Relaxed structures from a DFT study of an O vacancy near the interface of amorphous Al2O3 on amorphous InGa3Zn2O8

They can include metastable forms and reference structures, such as a clean host or a free molecule. Learned potentials proposed many of the starting structures, and made any amorphous part.

A periodic cell (Al104Ga60In20O315Zn40, charge +1, net moment 1 μB), relaxed in HSE06:
539
Lattice="11 11 0 -11 11 0 0 0 25.3497" pbc="T T T"
Ga -2.614 3.97 0.223
O 7.865 9.339 0.211
O -3.134 9.36 0.222
O 0.277 9.914 0.272
Ga -2.669 14.916 0.263
O 0.245 20.892 0.282
In 2.523 3.921 0.422
In 2.533 14.885 0.392
Zn -7.49 11.668 0.593
O -5.398 7.187 0.707
O 5.585 7.185 0.714
Zn -3.454 11.299 0.671
Zn 7.497 11.286 0.688
Zn 3.604 11.682 0.675
Ga -1.416 9.09 0.926
Ga 5.537 16.23 0.945
Ga 3.431 7.347 0.98
Ga -5.478 16.235 0.956
Ga 3.447 18.331 0.98
Ga -1.436 20.067 0.95
O 3.672 5.475 1.146
O -2.05 16.487 1.096
O 3.679 16.46 1.111
O -2.047 5.515 1.152
In -0.019 6.2 1.243
O 1.505 7.726 1.171
O -5.234 14.189 1.201
O 5.809 14.175 1.192
O 1.514 18.723 1.185
In -0.008 17.181 1.257
O -2.02 2.879 1.592
O -8.077 13.274 1.628
O -2.009 13.847 1.611
O 0.323 0.976 1.72
Zn -0.074 2.87 1.654
O -7.747 10.118 1.691
O 3.281 10.119 1.737
O 0.351 11.999 1.744
O 2.983 13.303 1.673
Zn -0.059 13.882 1.667
Zn -9.585 9.697 1.908
Zn 1.435 9.7 1.888
O -2.019 10.549 2.134
O 8.966 10.528 2.138
O -4.716 11.345 2.164
O 6.273 11.343 2.198
O 0.754 4.473 2.324
O -1.123 7.811 2.329
O 0.742 15.481 2.348
O -1.133 18.771 2.321
Ga -4.964 13.081 2.603
Ga 6.045 13.092 2.616
O -7.071 7.833 2.744
O -5.024 5.515 2.779
Zn -2.69 6.431 2.777
O 3.926 7.823 2.751
O -5.006 16.516 2.781
Zn -2.718 17.37 2.759
O -3.76 8.01 3.09
O 7.248 7.991 3.077
Ga -0.717 11.39 3.135
Ga 10.271 11.378 3.134
Zn -2.329 3.684 3.274
Ga -5.39 7.292 3.314
Ga 5.608 7.294 3.317
Zn -2.288 14.606 3.327
Ga -7.156 9.871 3.409
Ga -8.183 13.014 3.426
Ga 3.845 9.874 3.45
In -3.717 10.016 3.46
In 7.28 9.996 3.475
Ga 2.83 13.019 3.456
O 0.372 9.85 3.592
O 0.353 20.832 3.592
O -6.361 13.535 3.838
O 0.943 6.729 3.869
O -3.739 13.413 3.944
O 7.284 13.445 3.932
O 4.655 13.543 3.857
Zn -6.221 15.574 3.904
Zn 4.773 15.579 3.913
O 0.946 17.729 3.873
Ga -0.286 8.089 3.964
Ga -0.301 19.069 3.959
Ga 1.265 4.817 4.064
O -8.152 11.344 4.081
O 2.87 11.356 4.133
Ga 1.264 15.82 4.083
O -0.996 1.832 4.277
O -2.318 5.248 4.304
Zn 2.797 7.135 4.287
O -1.016 12.85 4.278
O -2.315 16.212 4.297
Zn 2.798 18.141 4.296
O 5.415 9.739 4.382
O -5.594 9.764 4.361
O 1.764 2.954 4.554
O 1.763 13.959 4.573
O 3.103 5.211 4.653
O 3.1 16.218 4.665
O -2.378 10.665 4.949
O 8.622 10.671 4.941
O -8.048 8.922 4.998
O 2.949 8.913 5.012
O -5.867 7.222 5.138
O 5.135 7.209 5.14
Zn -9.398 10.342 5.108
Zn 1.601 10.341 5.119
Ga -2.711 12.498 5.23
Ga 8.301 12.516 5.204
Ga -5.53 13.439 5.549
O -0.96 8.024 5.639
Ga 5.473 13.455 5.565
O -5.101 15.245 5.61
O 5.898 15.26 5.621
O -0.989 19.009 5.622
O 0.524 4.699 5.804
O 0.52 15.699 5.82
Zn -0.31 2.916 5.865
Ga -6.394 8.858 5.945
Zn -0.318 13.918 5.884
Ga 4.604 8.839 5.959
O -4.372 12.144 6.126
O 6.638 12.153 6.108
In -3.204 4.985 6.205
In -3.203 15.97 6.208
Zn 4.801 5.85 6.405
Zn 4.797 16.874 6.419
O -2.254 2.855 6.487
In 2.436 3.859 6.505
O -2.259 13.843 6.504
In 2.433 14.862 6.522
Zn -0.25 6.332 6.59
Zn -0.256 17.34 6.596
In -1.894 9.566 6.71
In 9.108 9.567 6.693
O 0.585 10.297 6.704
O -6.963 13.435 6.728
O 4.039 13.441 6.735
O 0.602 21.3 6.7
O -6.469 10.436 6.98
O 4.533 10.432 6.977
O -3.912 9.169 7.235
O 7.092 9.173 7.225
O 0.952 2.49 7.447
Ga -4.701 10.809 7.399
Ga 6.299 10.813 7.373
O -1.816 5.718 7.46
O 1.318 7.062 7.5
O 0.951 13.476 7.452
O -1.815 16.706 7.465
O 1.336 18.069 7.46
O -4.695 17.001 7.642
O 3.621 5.082 7.724
O -4.695 6.008 7.653
O 3.621 16.087 7.734
O -6.78 8.04 7.764
O 4.223 8.039 7.767
Ga 0.851 8.757 7.792
Zn -9.517 11.619 7.776
Zn 1.497 11.606 7.768
Ga 0.873 19.76 7.781
O -2.154 11.254 8.096
O 8.868 11.262 8.076
Ga -6.571 12.92 8.442
Ga 4.437 12.919 8.444
O -0.884 19.818 8.427
O -0.892 8.859 8.482
In -2.968 13.208 8.501
In 8.037 13.221 8.467
Zn 2.886 6.701 8.691
Ga -7.145 9.773 8.651
Ga 3.863 9.776 8.654
O -4.891 12.164 8.708
O 6.123 12.165 8.689
Zn 2.872 17.698 8.694
In -4.829 7.818 8.779
In 6.174 7.816 8.766
O -8.957 9.5 8.945
O 2.045 9.508 8.921
O -7.862 11.733 8.882
O 3.149 11.727 8.875
Ga -5.556 15.826 8.94
Ga 5.449 15.829 8.948
O -3.877 3.99 9.069
O -3.883 14.986 9.061
Ga 0.372 2.762 9.223
Zn -2.222 5.143 9.235
Ga 0.367 13.733 9.226
Zn -2.22 16.115 9.238
O -1.357 3.22 9.515
O -1.352 14.212 9.541
O -5.53 9.701 9.62
O 5.483 9.699 9.614
O 4.487 14.295 9.649
O 0.267 0.887 9.694
O 0.255 11.868 9.704
O -6.518 14.294 9.652
O 1.621 3.964 9.845
Ga -1.412 10.945 9.802
Ga 9.598 10.966 9.777
Ga -1.506 7.92 9.93
O 1.608 14.942 9.851
Ga -1.505 18.889 9.869
O -6.127 6.294 9.969
O 4.859 6.294 9.952
O -3.218 7.299 9.97
O -3.22 18.289 9.951
O -0.913 6.252 10.347
O -0.919 17.232 10.347
Zn 1.932 11.039 10.358
Zn -9.06 11.067 10.379
Zn 6.29 11.246 10.557
Zn -4.728 11.25 10.578
O -2.791 12.017 10.574
O 8.219 12.017 10.564
O 2.136 17.895 10.635
O 2.171 6.921 10.671
Ga 3.085 3.351 10.841
Ga 3.087 14.34 10.835
O -1.21 20.471 10.925
O -1.217 9.481 11.002
In 0.759 5.441 11.171
In 0.734 16.387 11.18
O 2.994 9.804 11.346
O -8.032 9.822 11.383
O 2.45 12.741 11.515
In -1.866 2.619 11.647
O -8.552 12.766 11.562
Ga 4.399 6.383 11.748
In -1.848 13.595 11.69
Zn -3.196 17.305 11.733
Zn -3.181 6.327 11.755
Ga 4.427 17.363 11.768
Ga 2.206 8.303 11.94
Ga 2.209 19.276 11.885
O -0.037 3.59 11.971
O 3.577 15.653 12.047
O 3.562 4.669 12.052
O -5.681 12.014 12.101
O 5.335 12.022 12.072
O -0.016 14.528 12.057
O -2.807 15.454 12.146
O -2.802 4.467 12.16
O -4.939 6.925 12.423
O 6.048 6.924 12.399
Zn 3.685 11.164 12.532
Zn -7.319 11.14 12.595
Ga -1.152 20.07 12.748
O -0.682 1.164 12.826
O -0.702 12.059 12.829
Ga 1.076 12.53 12.797
Ga 1.108 1.561 12.864
Ga -1.148 9.111 12.861
O -2.523 18.848 12.928
O 3.497 7.475 13.011
O -2.512 7.86 12.972
O 0.629 8.331 13.012
O 3.484 18.462 12.995
O 0.622 19.305 12.95
O 0.625 5.661 13.296
O 0.71 16.614 13.273
Ga -4.799 12.854 13.439
Ga 6.196 12.858 13.422
Ga 6.724 8.25 13.527
O 1.982 11.057 13.517
Ga -4.268 8.25 13.56
O -9.033 11.082 13.589
O -2.955 13.104 13.629
O 8.038 13.117 13.623
Al 0.048 4.071 13.684
O -4.986 14.664 13.709
O 5.998 14.665 13.703
Al -3.178 4.098 13.846
Zn 4.152 4.163 13.783
O -4.451 10.039 13.824
O 6.59 10.042 13.801
Al 0.157 15.045 13.817
Al -3.155 15.088 13.839
Zn 4.121 15.141 13.789
O 1.381 13.789 14.045
O 1.291 2.893 14.089
Al 0.741 18.038 14.228
Al 0.711 7.064 14.297
O 9.717 10.058 14.29
O -1.28 10.027 14.452
O -1.451 4.041 14.609
Ga -1.544 11.946 14.591
Ga 9.451 11.99 14.555
O -1.443 15.029 14.593
O -3.496 5.614 14.805
Al -7.257 7.504 14.842
Al 3.76 7.505 14.848
O -3.473 16.603 14.811
O 4.243 5.72 15.043
O 4.21 16.71 15.04
O -5.229 7.619 15.111
O 5.828 7.624 15.112
O -7.653 9.296 15.136
O 3.412 9.311 15.1
O -5.471 12.371 15.149
O 5.563 12.361 15.139
Al -9.005 10.478 15.228
Al 2.045 10.479 15.151
O -0.67 18.284 15.214
O 2.11 6.788 15.278
Al 6.53 10.85 15.335
O 2.091 17.809 15.282
O -0.657 7.29 15.351
Al -4.521 10.848 15.359
O 3.326 3.444 15.515
O 3.329 14.432 15.53
Al -5.112 5.797 15.645
Al -5.085 16.806 15.646
Al -2.196 17.493 15.74
Al -1.05 20.005 15.701
Al -2.224 6.507 15.752
Al 1.523 13.514 15.823
O -0.444 1.922 15.887
Al 1.455 2.536 15.862
Al 2.592 5.135 15.894
O -2.919 11.383 15.924
O 8.143 11.356 15.925
O -0.415 12.911 15.887
O 0.85 15.293 15.889
Al 2.548 16.133 15.874
Al -1.021 9.007 15.956
O 0.719 9.662 16.039
O -2.712 8.233 16.098
O -8.712 11.987 16.075
O 2.346 11.957 16.057
O -2.648 19.245 16.109
O 0.591 20.684 16.103
O 0.889 4.294 16.159
Al -6.172 13.718 16.189
Al 4.842 13.702 16.178
Al -1.127 3.579 16.407
Al -1.094 14.588 16.377
O 5.805 9.812 16.534
O -5.127 15.142 16.514
O 5.867 15.133 16.497
O -5.264 9.807 16.55
Al -4.386 8.224 16.745
Al 4.134 9.377 16.733
Al 6.669 8.235 16.755
Al -6.93 9.35 16.78
O -1.958 5.185 16.938
O -1.908 16.204 16.944
O -2.829 2.864 16.971
O -6.91 7.636 17.032
O 4.116 7.663 17
O -2.8 13.893 16.951
O -4.253 6.387 17.181
O -4.204 17.396 17.179
Al -3.611 4.414 17.374
Al -3.585 15.43 17.364
Al -2.935 12.235 17.48
Al 8.109 12.2 17.501
O 2.721 5.334 17.631
O -8.126 10.203 17.63
O 2.647 16.302 17.619
O 2.979 10.203 17.654
O 4.426 12.934 17.668
O -6.62 12.953 17.68
O 1.617 2.551 17.848
Al 1.22 9.642 17.767
O 1.656 13.578 17.779
Al -8.255 12.042 17.923
Al 2.794 12.033 17.92
Al 1.113 20.617 17.851
Al 2.954 7.007 18.145
O -0.725 9.144 18.104
O -0.613 3.485 18.243
Al 1.252 4.383 18.211
O 1.491 7.98 18.232
O -0.552 14.501 18.206
Al 2.929 17.967 18.169
O -4.367 11.644 18.33
O 6.676 11.607 18.348
O 1.49 18.957 18.287
Al 1.287 15.346 18.373
O -4.069 8.546 18.468
O 6.963 8.546 18.488
O -1.527 11.845 18.477
Al 0.039 12.822 18.522
O -0.625 20.161 18.469
Al 0.025 1.856 18.63
O 0.2 5.771 18.563
O 1.006 11.228 18.582
O 9.471 11.859 18.59
O -10.026 11.241 18.655
O 0.242 16.754 18.692
Al -3.659 6.847 18.931
Al -0.162 7.467 18.943
Al -3.646 17.838 18.949
Al -1.44 5.088 18.957
Al -1.423 16.075 18.969
O -3.397 4.801 19.09
O -1.917 6.89 19.084
O -3.383 15.768 19.089
O -1.906 17.859 19.124
Al -0.157 18.465 19.073
Al 5.26 12.544 19.213
Al -5.768 12.575 19.213
Al -1.452 10.28 19.341
Al -4.543 10.064 19.371
Al 6.527 10.075 19.413
Al 9.631 10.346 19.54
O -6.22 9.347 19.603
O 4.861 9.379 19.673
O -7.566 11.939 19.68
O 3.533 11.931 19.674
O 3.561 6.845 19.773
O 3.55 17.792 19.794
O 1.95 4.311 20.026
O 6.046 6.421 20.074
O -4.948 6.455 20.092
O 6.056 13.938 20.114
O 2.004 15.245 20.092
O -2.955 10.132 20.21
O 0.585 12.915 20.241
O -4.939 13.88 20.177
O 8.105 10.06 20.316
O 0.579 1.914 20.37
Al -9.79 11.221 20.473
Al 1.075 11.166 20.471
Al -4.769 15.676 20.517
Al 6.241 15.722 20.52
Al -6.006 7.844 20.619
Al 4.994 7.826 20.622
O 2.19 9.761 20.587
O -5.265 11.438 20.586
O 5.883 11.488 20.643
O -1.115 4.728 20.679
O 0.273 7.535 20.663
O -8.79 9.783 20.707
Al -7.065 10.502 20.674
Al 3.867 10.458 20.678
O -1.121 15.713 20.701
Al 3.022 5.529 20.787
O -0.475 10.357 20.773
Al 3.048 16.496 20.848
O 0.249 18.513 20.809
O -0.368 21.528 21.006
Al 1.407 3.148 21.227
Al 1.432 14.021 21.25
O 4.435 4.611 21.369
O 4.476 15.602 21.407
Al 0.127 5.879 21.521
Al 1.808 8.178 21.527
Al 6.68 12.881 21.452
O 6.328 8.519 21.631
O -4.668 8.635 21.56
Al -4.339 12.726 21.554
Al 0.151 16.785 21.583
Al 1.837 19.148 21.584
O 1.888 6.286 21.907
O -7.311 8.191 21.891
O 3.675 8.229 21.874
Al 7.657 9.507 21.935
Al -3.328 9.643 21.881
O -3.724 4.884 22.031
O 8.351 13.338 21.978
O -2.663 13.382 21.951
O -3.743 15.897 22.036
O 1.903 17.248 21.959
Al -2.077 15.21 22.112
Al -2.024 4.272 22.155
O -8.257 13.488 22.248
O 1.102 11.429 22.267
O 2.803 13.439 22.256
O 0.505 4.041 22.405
O 0.544 14.975 22.401
O -6.972 10.94 22.477
O 4.022 10.933 22.477
Al -0.302 10.226 22.593
O -1.151 6.095 22.735
O -1.841 9.127 22.731
Al -6.789 14.419 22.66
Al 4.245 14.379 22.665
O -1.861 19.903 22.727
Al -0.447 20.992 22.681
O -3.903 11.162 22.765
O 5.736 13.442 22.847
O 7.231 11.015 22.911
Al -8.43 11.821 22.908
O -5.309 13.482 22.855
O -1.129 16.894 22.871
O 0.885 8.861 23.029
Al 2.583 11.817 23.037
O 0.939 19.928 23.076
Al -4.338 5.775 23.443
O -5.908 6.398 23.434
O 5.035 6.381 23.438
Al 8.522 12.308 23.427
Al -4.4 16.754 23.443
Al -1.683 7.527 23.534
Al -6.695 7.915 23.488
Al 4.277 7.92 23.471
Al -5.534 10.815 23.532
Al 5.475 10.805 23.523
Al -2.278 12.704 23.558
Al -1.708 18.347 23.617
O 10.09 11.431 23.761
O -1.676 3.836 23.939
O -0.937 11.567 23.895
O -1.675 14.569 23.931
O -3.344 7.127 24.027
Al 0.087 3.971 24.072
O 5.454 9.14 24.141
O -5.534 9.151 24.144
Al 0.094 14.978 24.064
O -3.381 18.068 24.066
O -6.913 14.504 24.42
O 4.133 14.475 24.421
O -8.936 11.514 24.528
O 2.95 8.037 24.627
O 2.96 19.02 24.63
O 2.171 11.559 24.691
O -4.293 4.59 24.83
Al 1.12 8.413 24.77
O 7.625 12.874 24.848
Al -5.265 13.593 24.766
Al 5.797 13.585 24.767
O -4.313 15.578 24.829
Al 1.14 19.402 24.813
O -5.869 11.872 24.899
O 5.201 11.855 24.91
O -3.445 12.927 24.883
O 0.51 2.566 25.046
O 0.965 5.143 25.023
O -0.661 7.725 24.978
O 0.961 16.162 25.013
O -0.64 18.692 24.977
Al -4.347 8.193 25.062
Al 6.63 8.184 25.07
O 0.605 13.619 25.081
Al 0.42 0.739 25.207
Al 0.469 11.768 25.231
